Relaxed point defects in FeCo7 (Fm-3m)

Each is one defect in a periodic cell, named by the atoms that it adds and removes. Nearby atoms may have rearranged, and its site needn't be the most stable one. Unless it was free, the lattice is the bulk crystal's, which may come from another functional.

Pt in place of one Fe atom (Co56Fe7Pt, net moment 120.7 μB), relaxed in r2SCAN:
64
Lattice="7.0513 0 -7.0513 -7.0513 -7.0513 0 0 7.0513 -7.0513" pbc="T T T"
Co -1.764 -1.764 -10.573
Co 1.764 -1.764 -10.573
Co 0 0 -10.556
Co -1.764 1.764 -10.573
Co 1.764 1.764 -10.573
Co 3.526 3.526 -10.577
Co -1.764 -3.522 -8.815
Co 1.764 -3.522 -8.815
Co -3.522 -1.764 -8.815
Co 0 -1.763 -8.815
Co 3.522 -1.764 -8.815
Co -1.763 0 -8.815
Co 1.763 0 -8.815
Co -3.522 1.764 -8.815
Co 0 1.763 -8.815
Co 3.522 1.764 -8.815
Co -1.764 3.522 -8.815
Co 1.764 3.522 -8.815
Co 0 -3.505 -7.051
Co -1.763 -1.763 -7.051
Co 1.763 -1.763 -7.051
Co -3.505 0 -7.051
Fe 0 0 -7.051
Co 3.505 0 -7.051
Co -1.763 1.763 -7.051
Co 1.763 1.763 -7.051
Co 5.266 1.785 -7.051
Co 0 3.505 -7.051
Fe 3.526 3.526 -7.051
Co 1.785 5.266 -7.051
Co 0 -5.266 -5.266
Co -1.764 -3.522 -5.288
Co 1.764 -3.522 -5.288
Co -3.522 -1.764 -5.288
Co 0 -1.763 -5.288
Co 3.522 -1.764 -5.288
Co -5.266 0 -5.266
Co -1.763 0 -5.288
Co 1.763 0 -5.288
Co 5.266 0 -5.266
Co -3.522 1.764 -5.288
Co 0 1.763 -5.288
Co 3.522 1.764 -5.288
Co -1.764 3.522 -5.288
Co 1.764 3.522 -5.288
Co 0 5.266 -5.266
Co -3.526 -3.526 -3.526
Fe 0 -3.526 -3.526
Co -1.764 -1.764 -3.529
Co 1.764 -1.764 -3.529
Fe -3.526 0 -3.526
Co 0 0 -3.547
Fe 3.526 0 -3.526
Co -1.764 1.764 -3.529
Co 1.764 1.764 -3.529
Fe 0 3.526 -3.526
Co 0 -1.785 -1.785
Co -1.785 0 -1.785
Co 1.785 0 -1.785
Co 0 1.785 -1.785
Co -5.266 -5.266 0
Fe -3.526 -3.526 0
Co -1.785 -1.785 0
Pt 0 0 0

Pt in place of one Co atom (Co55Fe8Pt, net moment 121.5 μB), relaxed in r2SCAN:
64
Lattice="7.0513 0 -7.0513 -7.0513 -7.0513 0 0 7.0513 -7.0513" pbc="T T T"
Co 5.288 3.528 -12.339
Co 5.256 7.021 -12.337
Fe 0 -3.523 -10.575
Co 5.288 1.764 -10.575
Co 3.53 3.529 -10.574
Co 5.286 5.284 -10.574
Co 0 -0.032 -10.545
Co -1.795 1.759 -10.546
Co 1.795 1.759 -10.546
Co 0 -1.763 -8.814
Co -1.765 -0.003 -8.81
Co 1.765 -0.003 -8.81
Co 0 1.762 -8.801
Co 3.526 1.763 -8.814
Co 1.767 3.529 -8.808
Co 5.286 3.529 -8.818
Co 3.526 5.289 -8.814
Co 0 -3.494 -7.083
Co -1.765 -1.759 -7.055
Co 1.765 -1.759 -7.055
Co -3.522 -0.003 -7.054
Fe 0 -0.002 -7.054
Co 3.522 -0.003 -7.054
Co -1.763 1.762 -7.054
Co 1.763 1.762 -7.054
Co 5.256 1.766 -7.082
Fe -3.518 3.528 -7.054
Co 0 3.527 -7.053
Fe 3.518 3.528 -7.054
Co 1.767 5.282 -7.055
Pt 0 -5.289 -5.289
Co -5.288 -3.523 -5.287
Co -1.795 -3.495 -5.292
Co 1.795 -3.495 -5.292
Co -3.526 -1.763 -5.289
Co 3.526 -1.763 -5.289
Co 0 -1.749 -5.29
Co -5.256 -0.031 -5.285
Co -1.763 -0.002 -5.29
Co 1.763 -0.002 -5.29
Co -3.514 1.763 -5.289
Co 0 1.763 -5.289
Co 3.514 1.763 -5.289
Co 0 5.275 -5.287
Co -5.288 -5.287 -3.523
Co -3.53 -3.523 -3.523
Fe 0 -3.489 -3.489
Co -5.286 -1.767 -3.522
Co -1.767 -1.757 -3.523
Co 1.767 -1.757 -3.523
Fe -3.518 -0.003 -3.523
Co 0 -0.001 -3.524
Fe 3.518 -0.003 -3.523
Co -3.526 -5.289 -1.763
Co -5.286 -3.522 -1.767
Co -1.767 -3.523 -1.757
Co -3.526 -1.763 -1.763
Co 0 -1.763 -1.763
Co -1.767 -0.003 -1.769
Co 1.767 -0.003 -1.769
Co 0 1.764 -1.776
Co -5.256 -5.285 -0.031
Co -1.767 -1.769 -0.003
Fe 0 -0.036 -0.036
